Relaxed surfaces of GaAgSe2O8 (R-3)

Miller indices refer to the conventional cell with roughly a = 5.0 Å, c = 22.5 Å. A slab's termination, or an adsorbate's site, needn't be the most stable one. Unless it was free, the lattice is the bulk crystal's, which may come from another functional.

A (0001) slab (4 Ag, 4 Ga, 32 O and 8 Se atoms), relaxed in r2SCAN+rVV10 with the first 22 atoms held:
48
Lattice="4.8318 0 0 0 8.369 0 0 0 28.7887" pbc="T T F"
O 3.267 0.064 11.963
O 0.838 1.323 11.963
O 3.143 2.797 11.963
O 0.851 4.248 11.963
O 3.253 5.508 11.963
O 0.727 6.982 11.963
Se 0 0 12.507
Se 2.416 4.184 12.507
O 0 0 14.125
O 2.416 4.184 14.125
Ag 0 2.79 14.394
Ag 2.416 6.974 14.394
O 2.416 1.395 14.664
O 0 5.579 14.664
Se 2.416 1.395 16.281
Se 0 5.579 16.281
O 1.578 0.071 16.826
O 3.981 1.331 16.826
O 1.689 2.782 16.826
O 3.994 4.256 16.826
O 1.565 5.516 16.826
O 4.105 6.966 16.826
Ag 1.119 0.681 7.201
O 0.059 2.604 7.453
O 2.312 7.185 7.462
Se 0.007 2.762 9.082
Se 2.4 6.989 9.083
O 4.142 4.18 9.544
O 3.971 1.471 9.65
O 1.569 5.662 9.596
O 3.974 6.866 9.559
O 1.558 2.705 9.65
O 1.688 8.351 9.711
Ga 2.417 1.403 10.82
Ga 4.831 5.573 10.775
Ga 2.417 4.191 18.014
Ga 4.83 8.361 17.968
O 0.727 1.413 19.078
O 0.858 7.059 19.138
O 3.276 8.293 19.139
O 3.273 2.898 19.229
O 0.847 4.102 19.193
O 3.106 5.583 19.245
Se 0.016 2.775 19.706
Se 2.409 7.002 19.707
O 0.104 2.579 21.327
O 2.356 7.159 21.336
Ag 1.297 0.714 21.588

A (0001) slab (2 Ag, 2 Ga, 16 O and 4 Se atoms), relaxed in r2SCAN+rVV10 with the first 8 atoms held:
24
Lattice="4.8318 0 0 -2.4159 4.1845 0 0 0 28.5192" pbc="T T F"
O 3.267 0.064 11.963
O 0.838 1.323 11.963
O 3.143 2.797 11.963
Se 0 0 12.507
O 0 0 14.125
Ag 0 2.79 14.394
O 2.416 1.395 14.664
Se 2.416 1.395 16.281
O 0 2.79 7.444
Ag 0 0 7.644
Se 0 2.79 9.09
O 1.704 0.02 9.591
O 3.963 1.466 9.591
O 1.581 2.699 9.591
Ga 2.416 1.395 10.895
O 1.551 0.072 16.757
O 3.994 1.308 16.757
O 1.702 2.805 16.757
Ga 0 0 18.044
O 0.729 1.427 19.091
O -1.544 2.839 19.091
O 0.815 4.102 19.091
Se 0 2.79 19.715
O 0 2.79 21.311

A (11-26) slab (6 Ag, 6 Ga, 48 O and 12 Se atoms), relaxed in r2SCAN+rVV10 with the first 32 atoms held:
72
Lattice="8.369 0 0 2.7897 8.6663 0 0 0 28.1386" pbc="T T F"
O 4.121 2.785 11.71
O 7.046 2.778 11.721
O 1.387 2.716 11.813
Se 9.764 6.045 12.014
Se 8.369 1.859 12.113
O 8.377 5.188 12.315
O 2.718 5.126 12.406
O 5.643 5.119 12.417
O 9.764 7.388 12.916
Ga 2.79 3.278 13.066
Ag 4.184 7.612 13.066
O 6.974 7.835 13.217
O 2.861 1.431 13.727
O 8.305 1.438 13.716
O 5.571 1.369 13.818
Se 5.579 4.698 14.02
Se 4.184 0.512 14.119
O 4.192 3.841 14.32
O 1.458 3.772 14.423
O 6.903 3.779 14.412
O 5.579 6.041 14.922
Ga 6.974 1.931 15.072
Ag 8.369 6.265 15.072
O 2.79 6.488 15.222
O 4.121 0.091 15.721
O 7.046 0.084 15.732
O 1.387 0.022 15.824
Se 1.395 3.351 16.026
Se 2.79 7.831 16.124
O 8.377 2.494 16.326
O 2.718 2.432 16.417
O 5.643 2.425 16.428
O 7.144 5.205 7.411
O 8.686 2.929 7.462
O 9.8 5.363 7.816
Se 8.377 4.425 8.041
O 4.242 6.289 8.532
Ag 1.184 1.512 8.874
Ga 2.674 5.491 9.149
O 5.423 8.591 9.315
O 3.001 3.646 9.428
O 4.803 1.555 9.48
O 8.336 4.214 9.726
O 5.535 4.129 9.837
Se 5.153 7.06 9.767
Se 4.392 2.979 10.107
O 6.664 6.45 10.151
O 9.895 6.411 10.384
Ga 6.983 4.655 11.007
O 4.134 6.818 11.007
Ag 5.601 0.101 11.168
O 8.347 0.552 11.157
O 9.785 4.658 16.982
Ag 4.163 5.109 16.97
Ga 2.781 0.555 17.132
O 8.419 7.058 17.131
O 2.659 7.465 17.755
Se 5.371 2.231 18.031
O 5.889 7.426 17.987
O 4.229 1.081 18.301
O 1.428 0.996 18.412
Se 7.401 6.816 18.372
O 6.763 1.564 18.711
O 4.96 3.655 18.659
O 7.13 5.286 18.823
Ga 9.88 8.386 18.99
Ag 8.58 3.698 19.264
O 8.312 7.587 19.607
Se 1.387 0.785 20.097
O 2.753 8.513 20.322
O 2.62 0.005 20.728
O 1.078 2.281 20.677

A (2-1-16) slab (6 Ag, 6 Ga, 48 O and 12 Se atoms), relaxed in r2SCAN+rVV10 with the first 26 atoms held:
72
Lattice="8.369 0 0 2.7897 8.6663 0 0 0 28.3257" pbc="T T F"
Se 8.369 7.247 12.108
Se 6.974 2.767 12.207
O 8.369 5.904 13.01
O 5.587 2.72 13.114
O 2.861 8.579 13.115
O 8.305 8.571 13.103
Ga 4.184 1.347 13.16
O 2.853 2.789 13.217
O 8.298 2.782 13.205
Ag 5.579 5.68 13.16
O 5.571 8.64 13.206
O 2.79 5.456 13.31
Se 4.184 8.594 14.114
Se 2.79 4.114 14.212
O 4.184 7.251 15.015
O 1.331 1.252 15.109
O 4.256 1.259 15.12
O 1.403 4.067 15.12
O 6.966 1.321 15.212
Ga 8.369 2.694 15.166
O 4.113 4.129 15.211
O 7.038 4.136 15.222
Ag 9.764 7.027 15.166
O 6.974 6.803 15.316
Se 5.579 1.274 16.119
Se 6.974 5.461 16.218
O 9.911 8.594 6.626
Se 6.637 0.135 8.12
O 5.661 1.416 8.424
O 8.401 7.46 8.553
O 5.541 6.286 8.923
O 7.968 0.109 9.139
O 2.888 0.443 9.053
O 2.857 5.816 9.117
Ga 6.775 7.628 9.311
Ag 5.508 3.292 9.515
O 2.742 3.096 9.563
Se 4.195 6.088 9.954
Se 2.716 1.626 10.222
O 4.161 7.462 10.905
Ga 8.299 0.05 11.042
O 1.29 1.47 11.035
O 4.582 4.883 11.002
Ag 1.639 4.618 11.137
O 7.018 7.193 11.13
O 4.037 1.383 11.207
O 7.129 4.052 11.232
O 9.726 7.279 11.173
O 6.952 1.401 11.273
O 5.602 2.64 17.052
O 8.516 2.658 17.119
O 8.215 8.655 17.094
O 5.618 5.429 17.153
O 8.325 5.514 17.195
Ag 5.335 8.089 17.189
O 2.895 2.571 17.291
Ga 4.255 3.991 17.284
O 10.761 7.825 17.324
O 2.813 5.245 17.421
Se 1.468 2.415 18.103
Se 2.78 6.62 18.372
Ag 7.045 0.749 18.811
O 1.443 0.945 18.762
Ga 8.569 5.079 19.014
O 4.586 3.932 19.186
O 4.117 6.891 19.209
O 1.296 3.598 19.273
O 9.802 6.421 19.403
O 6.942 5.247 19.773
O 6.893 2.625 19.902
Se 5.916 3.906 20.206
O 5.432 4.114 21.7

A (10-14) slab (4 Ag, 4 Ga, 32 O and 8 Se atoms), relaxed in r2SCAN+rVV10 with the first 20 atoms held:
48
Lattice="4.8318 0 0 0 9.1043 0 0 0 27.2879" pbc="T T F"
O 0.838 2.376 11.333
O 1.565 8.779 11.653
Se 0 8.309 11.936
Ga 2.416 1.411 11.991
Se 0 3.617 12.045
Ag 2.416 5.963 11.991
O 3.267 3.148 12.328
O 3.994 0.446 12.648
O 0 7.031 12.928
O 0.727 4.037 13.475
O 1.689 1.35 13.813
O 2.416 7.46 14.36
O 3.253 4.94 14.639
O 3.981 2.239 14.96
Se 2.416 1.769 15.243
Ga 0 3.976 15.297
Ag 0 8.528 15.297
Se 2.416 6.182 15.351
O 0.851 5.712 15.635
O 1.578 3.011 15.955
O 1.569 5.381 7.239
O 3.386 0.254 7.84
O 2.71 2.859 8.02
O 3.871 6.69 7.978
Se 2.333 6.16 8.426
Ag 4.798 4.058 8.625
O 0.895 0.987 8.665
Se 2.503 1.402 8.683
Ga 4.689 8.305 8.71
O 1.564 7.594 8.837
O 2.482 5.251 9.77
O 3.157 1.39 10.206
O 4.129 7.903 10.484
O 0.023 4.882 11.039
O 2.393 0.505 16.249
O 3.119 6.588 16.804
O 4.09 3.997 17.082
O 4.766 0.135 17.518
O 0.852 6.897 18.451
Se 4.744 3.985 18.605
O 1.521 4.4 18.623
Ga 2.559 6.186 18.578
Ag 2.45 1.329 18.663
Se 0.083 8.331 18.862
O 4.538 2.528 19.267
O 3.376 7.801 19.31
O 3.862 5.132 19.448
O 0.847 0.005 20.049
